Relaxed structures from a DFT study of the aqueous equilibrium [Cu(H2O)4]⁺ + C3H5NO2S²⁻ ⇌ [Cu(C3H5NO2S)(H2O)]⁻ + 3 H2O; ligand, in any protonation state: L-cysteinate

They can include metastable forms and fragments. Learned potentials proposed many of the starting structures.

A dissolved species (3 C, 1 Cu, 7 H, 1 N, 3 O and 1 S atoms, charge -1, singlet), relaxed in B3LYP-D4 in a continuum of water:
16
pbc="F F F"
Cu 2.006 -0.409 1.405
N -1.784 0.052 0.264
C -0.752 0.436 -0.741
C 0.086 1.597 -0.199
S 0.702 1.324 1.515
C 0.059 -0.824 -1.14
O -0.368 -1.932 -0.723
O 1.047 -0.632 -1.889
H -2.054 -0.933 0.122
H -2.616 0.653 0.23
H -1.285 0.764 -1.647
H 0.914 1.776 -0.896
H -0.534 2.506 -0.174
O 3.21 -1.844 1.397
H 2.724 -2.672 1.267
H -1.353 0.138 1.209

A dissolved species (3 C, 1 Cu, 7 H, 1 N, 3 O and 1 S atoms, charge -1, singlet), relaxed in B3LYP-D4 in a continuum of water:
16
pbc="F F F"
Cu 1.161 -0.862 0.878
N -0.448 0.614 0.714
C -0.58 0.854 -0.732
C 0.803 1.037 -1.374
S 1.94 -0.403 -1.137
C -1.411 -0.26 -1.41
O -1.955 -1.132 -0.68
O -1.525 -0.193 -2.666
H -1.342 0.307 1.099
H -0.196 1.483 1.188
H -1.148 1.787 -0.92
H 0.676 1.216 -2.45
H 1.267 1.939 -0.944
O 1.074 -1.789 2.691
H 1.514 -2.653 2.738
H 0.169 -1.946 3.006

A dissolved species (3 C, 1 Cu, 7 H, 1 N, 3 O and 1 S atoms, charge -1, singlet), relaxed in B3LYP-D4 in a continuum of water:
16
pbc="F F F"
Cu 0.892 -1.937 -1.131
N 0.525 1.776 0.171
C -0.621 0.877 0.489
C -1.283 0.404 -0.807
S -0.089 -0.234 -2.054
C -0.126 -0.259 1.423
O -0.952 -1.168 1.673
O 1.038 -0.146 1.888
H 0.989 1.407 -0.686
H 0.235 2.745 -0.006
H -1.344 1.467 1.074
H -1.808 1.252 -1.273
H -2.033 -0.353 -0.55
O 1.814 -3.374 -0.362
H 1.208 1.746 0.943
H 1.554 -4.201 -0.793

A dissolved species (3 C, 1 Cu, 7 H, 1 N, 3 O and 1 S atoms, charge -1, singlet), relaxed in B3LYP-D4 in a continuum of water:
16
pbc="F F F"
Cu 2.044 -1.435 1.249
N -1.425 0.152 0.594
C -0.363 0.504 -0.39
C 0.068 -0.76 -1.146
S 0.464 -2.178 -0.044
C -0.876 1.593 -1.359
O 0.004 2.168 -2.046
O -2.117 1.789 -1.401
H -2.335 0.061 0.119
H -1.176 -0.756 1.035
H 0.487 0.896 0.185
H -0.747 -1.085 -1.813
H 0.931 -0.499 -1.772
O 3.46 -0.863 2.329
H -1.53 0.865 1.326
H 3.112 -0.452 3.135

A dissolved species with 12 outer waters (3 C, 1 Cu, 31 H, 1 N, 15 O and 1 S atoms, charge -1, singlet), relaxed in B3LYP-D4 in a continuum of water:
52
pbc="F F F"
Cu 2.681 -0.067 0.736
N 1.591 1.74 0.994
C 0.911 1.932 -0.294
C 1.916 1.861 -1.452
S 2.948 0.328 -1.47
C -0.26 0.945 -0.433
O -0.643 0.325 0.591
O -0.808 0.846 -1.573
H 0.909 1.735 1.752
H 2.24 2.516 1.161
H 0.437 2.932 -0.347
H 1.381 1.942 -2.405
H 2.588 2.729 -1.377
O 2.865 -1.579 2.08
H 2.326 -2.325 1.674
H 2.445 -1.387 2.932
O -1.054 -2.265 1.408
H -1.763 -2.602 0.811
H -0.88 -1.356 1.067
O -3.548 0.936 -1.958
H -3.666 0.525 -2.828
H -2.579 0.875 -1.785
O -1.251 -1.822 -2.296
H -1.892 -2.213 -1.662
H -1.172 -0.879 -2.029
O 5.396 1.987 -0.262
H 4.704 1.382 -0.637
H 5.911 1.421 0.334
O -3.03 0.593 2.06
H -2.209 0.592 1.522
H -2.867 -0.105 2.735
O 1.375 -2.509 -1.761
H 1.785 -1.615 -1.694
H 0.423 -2.324 -1.953
O -3.046 -2.828 -0.389
H -3.586 -3.627 -0.477
H -3.677 -2.076 -0.207
O -4.538 -0.643 0.085
H -4.075 -0.22 0.849
H -4.261 -0.088 -0.683
O -1 2.905 -3.395
H -1.962 2.999 -3.461
H -0.872 2.181 -2.738
O 1.379 -3.403 0.849
H 0.477 -3.085 1.102
H 1.443 -3.135 -0.103
O 3.884 3.826 1.164
H 4.459 3.177 0.692
H 4.261 3.888 2.054
O -2.425 -1.607 3.686
H -1.87 -1.924 2.929
H -1.798 -1.433 4.404

A dissolved species with 12 outer waters (3 C, 1 Cu, 31 H, 1 N, 15 O and 1 S atoms, charge -1, singlet), relaxed in B3LYP-D4 in a continuum of water:
52
pbc="F F F"
Cu 1.513 0.024 1.126
N -2.608 0.774 -0.075
C -1.396 1.236 -0.805
C -0.602 2.227 0.047
S 0.06 1.557 1.627
C -0.569 0.03 -1.284
O -0.98 -1.116 -0.956
O 0.446 0.285 -1.978
H -3.168 0.137 -0.651
H -3.213 1.594 0.207
H -1.754 1.767 -1.701
H 0.22 2.619 -0.561
H -1.256 3.073 0.304
O 2.796 -1.294 0.732
H 2.494 -2.169 1.038
H -2.346 0.258 0.775
O -3.239 3.359 3.222
H -2.358 3.796 3.187
H -3.026 2.419 3.423
O 4.71 0.33 -1.911
H 4.028 -0.363 -2.069
H 5.01 0.136 -0.992
O 2.59 -1.494 -1.908
H 1.834 -0.882 -2.064
H 2.697 -1.449 -0.908
O -4.074 3.004 0.665
H -3.803 3.183 1.606
H -5.035 2.879 0.696
O -0.635 4.39 3.023
H -0.22 4.554 3.884
H -0.216 3.561 2.698
O -1.117 -4.558 -3.137
H -1.333 -5.434 -2.783
H -0.444 -4.188 -2.512
O 1.482 -3.874 1.198
H 1.122 -3.748 0.286
H 2.02 -4.677 1.143
O 0.544 -3.314 -1.354
H -0.036 -2.521 -1.199
H 1.366 -2.898 -1.7
O -2.959 -2.529 -2.407
H -2.336 -1.98 -1.89
H -2.404 -3.282 -2.705
O 5.255 -0.396 0.737
H 4.34 -0.815 0.804
H 5.879 -1.136 0.778
O -2.391 0.71 3.556
H -2.965 0.072 3.104
H -1.636 0.848 2.934
O 2.563 2.164 -1.709
H 3.352 1.579 -1.763
H 1.8 1.553 -1.775

A dissolved species with 12 outer waters (3 C, 1 Cu, 33 H, 1 N, 16 O and 1 S atoms, charge -1, singlet), relaxed in B3LYP-D4 in a continuum of water:
55
pbc="F F F"
Cu 0.382 -1.415 1.385
N 0.297 -1.892 -0.614
C -0.817 -1.132 -1.207
C -2.082 -1.248 -0.347
S -1.845 -0.779 1.422
C -0.393 0.317 -1.495
O -1.314 1.157 -1.727
O 0.838 0.578 -1.545
H 1.151 -1.724 -1.147
H 0.091 -2.896 -0.664
H -1.072 -1.541 -2.205
H -2.869 -0.624 -0.787
H -2.429 -2.291 -0.383
O 2.247 1.491 0.66
O 1.65 -1.533 2.98
H 2.831 0.77 0.991
H 1.811 1.124 -0.139
H 1.407 -2.386 3.431
H 1.389 -0.795 3.595
O 0.734 -3.888 3.932
H -0.134 -3.895 3.46
H 0.511 -3.896 4.875
O -0.973 3.416 -0.075
H -0.708 2.959 0.754
H -1.105 2.68 -0.713
O 0.827 0.605 4.402
H 1.541 1.126 4.799
H 0.505 1.146 3.638
O -0.046 1.855 2.085
H -0.602 1.089 1.801
H 0.814 1.718 1.605
O -0.75 2.973 -3.741
H 0.224 3.036 -3.618
H -1.01 2.377 -3
O -1.571 -3.795 2.405
H -1.737 -2.836 2.184
H -2.412 -4.137 2.747
O 1.315 4.706 -0.84
H 0.484 4.258 -0.535
H 1.933 4.613 -0.1
O -0.676 -4.794 -0.054
H -0.995 -4.492 0.827
H 0.032 -5.424 0.145
O -1.794 1.438 -5.729
H -1.353 2.053 -5.087
H -2.312 2.012 -6.312
O -3.261 0.291 -3.575
H -2.65 0.552 -2.852
H -2.83 0.649 -4.381
O 1.883 2.813 -2.807
H 1.779 3.521 -2.129
H 1.529 2.009 -2.356
O 3.84 -0.591 1.621
H 4.534 -0.301 2.232
H 3.16 -1.024 2.188
